Relaxed structures: R3c BaB2O4(11-20) on Fm-3m SrCl2(111)

2 cells of BaB2O4(11-20) on 9 of SrCl2(111), with [1-10-1] along [1-21]; the film is strained by +2.8% and +2.1% in the plane and −1.3% along its normal. The learned potential PET-MAD placed the film on the substrate, for up to three pairs of terminations. DFT then relaxed up to 6 Å on each side of the interface, with the rest of the substrate held and the rest of the film rigid, and the same atoms of each slab alone.

The strained slab of R3c BaB2O4(11-20) alone (72 B, 36 Ba and 144 O atoms), relaxed in r2SCAN+rVV10:
252
Lattice="0 8.5269 0 -22.1534 -4.2634 0 0 0 30.72" pbc="T T F"
O -21.904 -0.1 6.541
O -10.84 1.999 6.544
O -1.903 6.436 6.943
Ba -20.559 2.016 7.031
Ba -9.55 4.161 7.013
O -12.806 4.319 6.994
O -18.865 -0.224 7.245
Ba -16.531 0.695 7.332
O -7.817 1.936 7.253
Ba -5.49 2.862 7.324
O -15.582 -1.777 7.602
Ba -12.867 -1.722 7.592
O -4.529 0.391 7.6
Ba -1.818 0.389 7.58
O -19.916 -2.344 7.845
O -8.86 -0.19 7.842
B -11.193 1.796 7.766
B -0.144 3.967 7.753
O -16.843 4.669 7.818
O -5.818 6.852 7.799
B -2.46 6.012 8.043
B -19.348 -1.099 8.12
B -8.268 1.043 8.125
O -18.171 2.676 8.131
B -13.41 3.892 8.072
O -7.136 4.85 8.109
O -14.214 2.742 8.243
O -3.263 4.861 8.244
B -16.282 -2.671 8.301
B -5.222 -0.512 8.295
O -11.914 0.702 8.295
O -0.86 2.862 8.269
O -21.291 4.3 8.492
O -10.224 6.447 8.49
B -17.606 3.797 8.598
B -6.567 5.966 8.578
B -20.597 -3.12 8.782
B -9.528 -0.974 8.779
O -21.923 0.659 8.774
O -10.779 2.735 8.79
O -13.285 4.718 9.248
O -2.281 6.833 9.218
O -19.281 -0.746 9.496
O -8.141 1.357 9.507
B -14.838 2.4 9.455
B -3.85 4.526 9.475
B -12.241 0.541 9.646
O -15.559 1.288 9.587
B -1.177 2.684 9.622
O -4.589 3.428 9.626
O -16.479 -2.436 9.681
O -5.372 -0.314 9.687
O -1.744 1.549 10.024
O -17.731 4.086 9.979
O -6.67 6.237 9.967
O -20.55 -2.662 10.137
O -12.806 -0.592 10.053
O -9.476 -0.521 10.135
B -11.108 2.675 10.133
B -0.058 4.825 10.124
B -19.878 -1.488 10.533
B -8.779 0.638 10.535
O -11.936 1.596 10.514
O -14.702 3.302 10.518
O -0.857 3.725 10.503
B -13.93 4.479 10.461
O -3.655 5.421 10.535
B -2.883 6.599 10.451
B -17.077 5.179 10.572
B -5.996 7.313 10.57
Ba -18.869 1.589 10.94
Ba -7.772 3.726 10.919
O -21.731 1.401 11.028
O -10.642 3.528 11.031
Ba -11.184 6.112 11.347
Ba -0.126 8.25 11.346
Ba -15.14 -0.762 11.393
Ba -4.079 1.374 11.393
O -13.81 5.274 11.504
O -2.729 7.393 11.491
O -19.802 -1.036 11.775
O -8.725 1.096 11.775
O -16.975 -3.151 11.878
O -5.899 -1.02 11.878
O -16.973 1.116 12.654
O -5.896 3.248 12.654
O -19.804 3.228 12.755
O -8.727 5.36 12.755
Ba -15.321 3.538 13.129
Ba -4.244 5.67 13.129
Ba -11.327 1.83 13.18
Ba -0.251 3.962 13.18
O -13.791 0.729 13.263
O -2.714 2.861 13.263
O -21.696 -2.879 13.575
Ba -18.874 -2.704 13.631
O -10.619 -0.748 13.575
Ba -7.797 -0.572 13.631
B -17.183 0.92 13.943
B -6.106 3.051 13.943
B -19.995 2.791 13.984
B -8.919 4.923 13.984
O -11.972 5.883 14.014
O -0.895 8.014 14.014
O -14.938 -1.19 14.068
O -3.861 0.942 14.068
B -14.19 -0.005 14.283
O -20.726 1.632 14.304
B -3.113 2.127 14.283
O -9.65 3.763 14.304
B -11.208 -1.541 14.449
B -0.131 0.591 14.449
O -17.907 -0.16 14.464
O -6.831 1.972 14.464
O -13.096 3.804 14.457
O -2.019 5.935 14.457
O -16.211 -3.062 14.875
O -5.134 -0.93 14.875
O -16.636 1.819 14.883
O -5.56 3.951 14.883
B -12.51 4.912 14.872
B -1.434 7.044 14.872
B -15.474 -1.989 15.09
B -4.397 0.143 15.09
O -19.475 3.511 15.09
O -8.399 5.643 15.09
O -13.935 0.313 15.628
B -21.012 1.208 15.626
O -2.858 2.445 15.628
B -9.935 3.339 15.626
O -11.096 -1.381 15.837
B -18.05 -0.415 15.845
O -21.752 0.136 15.841
O -0.019 0.751 15.837
B -6.973 1.717 15.845
O -10.675 2.268 15.841
O -18.64 -1.522 16.258
O -7.563 0.609 16.258
B -16.746 1.658 16.271
B -5.669 3.79 16.271
O -12.372 5.169 16.253
O -1.296 7.301 16.253
O -15.191 -1.562 16.41
O -4.114 0.57 16.41
B -19.727 3.191 16.435
B -8.65 5.323 16.435
O -20.475 2.006 16.648
O -9.398 4.137 16.648
B -14.457 -0.405 16.733
O -17.509 0.553 16.703
B -3.38 1.726 16.733
O -6.433 2.685 16.703
B -11.646 6.247 16.776
B -0.57 8.379 16.776
O -16.154 2.448 17.145
Ba -13.332 2.624 17.087
O -5.077 4.58 17.145
Ba -2.255 4.756 17.087
O -19.326 3.924 17.455
Ba -16.864 5.024 17.538
O -8.25 6.055 17.455
Ba -5.787 7.155 17.538
Ba -20.86 -1.791 17.586
Ba -9.784 0.341 17.586
O -14.263 0.03 17.963
O -3.186 2.162 17.963
O -11.437 -2.086 18.066
O -0.36 0.046 18.066
O -11.434 2.182 18.841
O -0.358 4.313 18.841
O -14.266 4.294 18.943
O -3.189 6.426 18.943
O -19.339 -0.065 19.244
O -8.262 2.066 19.244
Ba -20.656 2.429 19.334
Ba -9.579 4.56 19.334
Ba -16.725 0.791 19.371
Ba -5.648 2.922 19.371
O -16.215 -1.796 19.679
O -5.138 0.335 19.679
Ba -13.279 -1.595 19.787
Ba -2.202 0.537 19.787
B -11.538 2 20.148
B -0.461 4.132 20.148
O -20.256 -2.06 20.154
O -9.179 0.072 20.154
B -14.362 3.862 20.189
O -17.443 4.765 20.219
B -3.285 5.994 20.189
O -6.366 6.896 20.219
B -19.5 -0.875 20.271
B -8.424 1.257 20.271
B -16.691 -2.626 20.593
B -5.615 -0.494 20.593
O -14.997 2.667 20.593
O -3.921 4.799 20.593
O -18.338 2.601 20.726
O -7.262 4.733 20.726
O -12.173 0.903 20.754
O -1.096 3.035 20.754
O -21.241 -4.037 21.035
O -10.165 -1.905 21.035
O -22.037 0.8 21.031
O -10.96 2.931 21.031
B -17.78 3.743 21.117
B -6.703 5.874 21.117
B -20.501 -2.948 21.207
B -9.424 -0.816 21.207
O -13.822 4.64 21.232
O -2.746 6.772 21.232
O -18.937 -0.651 21.523
O -7.86 1.481 21.523
O -16.455 -2.483 21.952
O -5.379 -0.351 21.952
B -15.039 2.222 21.953
B -3.963 4.354 21.953
B -12.066 0.644 22.145
B -0.989 2.776 22.145
O -15.731 1.122 22.26
O -4.654 3.253 22.26
B -21.827 0.581 22.417
B -10.75 2.712 22.417
O -19.962 -2.616 22.46
O -8.886 -0.484 22.46
O -17.487 3.95 22.473
O -6.41 6.082 22.473
O -12.618 -0.477 22.617
O -1.541 1.655 22.617
B -13.808 4.259 22.604
B -2.732 6.391 22.604
B -19.178 -1.459 22.696
B -8.101 0.673 22.696
O -11.328 1.542 22.916
O -14.339 2.997 22.875
O -0.251 3.674 22.916
O -3.262 5.128 22.875
B -16.78 5.072 22.97
B -5.703 7.204 22.97
O -21.111 1.477 23.089
O -10.035 3.609 23.089
Ba -18.385 1.42 23.159
Ba -7.308 3.551 23.159
Ba -22.019 3.938 23.387
Ba -10.942 6.07 23.387
O -13.292 5.124 23.465
O -2.215 7.256 23.465
Ba -14.964 -1.176 23.656
Ba -3.888 0.956 23.656
O -18.688 -1.03 23.822
O -7.611 1.101 23.822
O -16.354 5.267 24.171
O -5.278 7.398 24.171
